Relaxed structures: PbSnO3/Ba0.5Pb0.5ZrO3 on Ba0.5Pb0.5ZrO3(001)

Each layer is strained to the substrate's lattice, and an alloy is one ordered cell. In a superlattice, the layers' middles were held while the interfaces relaxed.

Bulk PbSnO3, strained in its (001) plane, started from a⁻a⁻c⁻ tilts (PbSnO3), relaxed in r2SCAN:
{"group": "C2/c", "cell": {"a": 9.909, "b": 5.896, "c": 5.896, "beta": 126.52}, "sites": [["O", "4e", 0, 0.1804, 0.75], ["O", "8f", 0.207, 0.4999, 0.2071], ["Pb", "4e", 0, 0.2691, 0.25], ["Sn", "4c", 0.25, 0.25, 0]]}

A superlattice of the two layers (5 Ba, 72 O, 19 Pb, 13 Sn and 11 Zr atoms), relaxed in r2SCAN:
120
Lattice="5.896 0 0 0 5.896 0 0 0 48.9431" pbc="T T T"
Sn 2.952 2.941 0.028
Zr 5.894 5.822 0.06
O 4.517 1.548 0.233
O 4.448 4.389 0.273
O 0.186 0.101 2.112
Pb 5.526 2.847 2.138
O 2.94 2.884 2.099
Ba 2.921 5.879 2.105
O 4.537 4.313 4.02
O 4.38 1.414 4.11
Zr 0 0.005 4.19
Zr 2.864 2.956 4.199
O 1.61 4.542 4.252
O 1.464 1.492 4.421
Ba 2.908 0.047 6.299
O 3.243 3.078 6.285
Pb 5.672 3.154 6.279
O 5.724 5.628 6.295
O 1.346 1.602 8.162
Zr 0 0 8.386
O 4.277 1.329 8.386
Zr 2.948 2.948 8.386
O 1.619 4.567 8.387
O 4.55 4.294 8.611
O 0.148 0.273 10.483
Pb 0.172 2.777 10.483
O 2.676 2.799 10.483
Ba 2.993 5.851 10.483
O 4.55 4.294 12.355
Zr 0 0 12.579
O 4.277 1.329 12.58
Zr 2.948 2.948 12.579
O 1.619 4.567 12.579
O 1.346 1.602 12.804
Ba 2.903 0.045 14.676
O 3.22 3.097 14.676
Pb 5.724 3.119 14.676
O 5.748 5.623 14.676
O 1.369 1.577 16.549
O 1.605 4.557 16.716
O 4.31 1.363 16.819
Zr 2.933 2.951 16.769
Zr 0 5.875 16.763
O 4.511 4.332 16.977
Ba 2.98 5.834 18.842
O 0.217 0.226 18.87
Pb 0.133 2.673 18.892
O 2.626 2.875 18.869
O 4.497 4.369 20.685
O 4.347 1.418 20.774
Zr 2.993 2.91 20.936
Zr 5.879 5.827 20.947
O 1.296 1.688 21.115
O 1.651 4.635 21.1
O 5.655 0.162 23.023
Pb 0.091 2.635 23.002
O 3.181 3.133 23.023
Pb 2.859 5.601 23.035
O 1.414 1.564 24.751
O 1.539 4.522 24.771
Sn 2.949 2.917 25.026
Sn 5.892 5.864 25.029
O 4.483 1.566 25.278
O 4.354 4.519 25.281
O 0.336 0.2 27.028
Pb 5.827 2.697 27.014
O 2.609 3.14 27.027
Pb 3.009 5.644 27.013
O 4.491 1.564 28.732
O 4.354 4.509 28.73
Sn 2.96 2.919 29.029
Sn 5.882 5.868 29.029
O 1.45 1.523 29.318
O 1.496 4.472 29.315
O 5.515 0.151 31.022
Pb 0.105 2.763 31.008
O 3.328 3.099 31.021
Pb 2.841 5.711 31.008
O 1.472 1.476 32.673
O 1.476 4.424 32.673
Sn 0 0 33.016
Sn 2.948 2.948 33.016
O 4.42 1.472 33.359
O 4.424 4.42 33.359
O 0.41 0.005 35.007
Pb 5.783 2.942 35.007
O 2.538 2.953 35.007
Pb 3.061 5.89 35.007
O 4.42 1.472 36.655
O 4.424 4.42 36.655
Sn 0 0 36.998
Sn 2.948 2.948 36.998
O 1.472 1.476 37.341
O 1.476 4.424 37.341
Pb 2.835 0.006 38.989
O 3.358 2.943 38.989
Pb 0.113 2.954 38.989
O 5.486 5.891 38.989
O 1.492 1.459 40.638
O 1.477 4.419 40.641
Sn 2.951 2.968 40.975
Sn 5.891 5.89 40.977
O 4.428 1.471 41.315
O 4.446 4.396 41.319
O 0.427 0.013 42.96
Pb 3.013 0.172 42.99
O 2.581 2.802 42.972
Pb 5.752 2.95 42.973
O 4.461 1.491 44.654
O 4.464 4.389 44.652
Sn 0.012 5.86 44.941
Sn 2.937 2.988 44.971
O 1.536 1.442 45.282
O 1.531 4.465 45.284
Pb 2.785 0.078 46.935
O 5.641 0.15 46.939
Pb 5.848 2.69 47.019
O 3.369 2.854 46.955
O 1.575 1.426 48.755
O 1.551 4.437 48.84
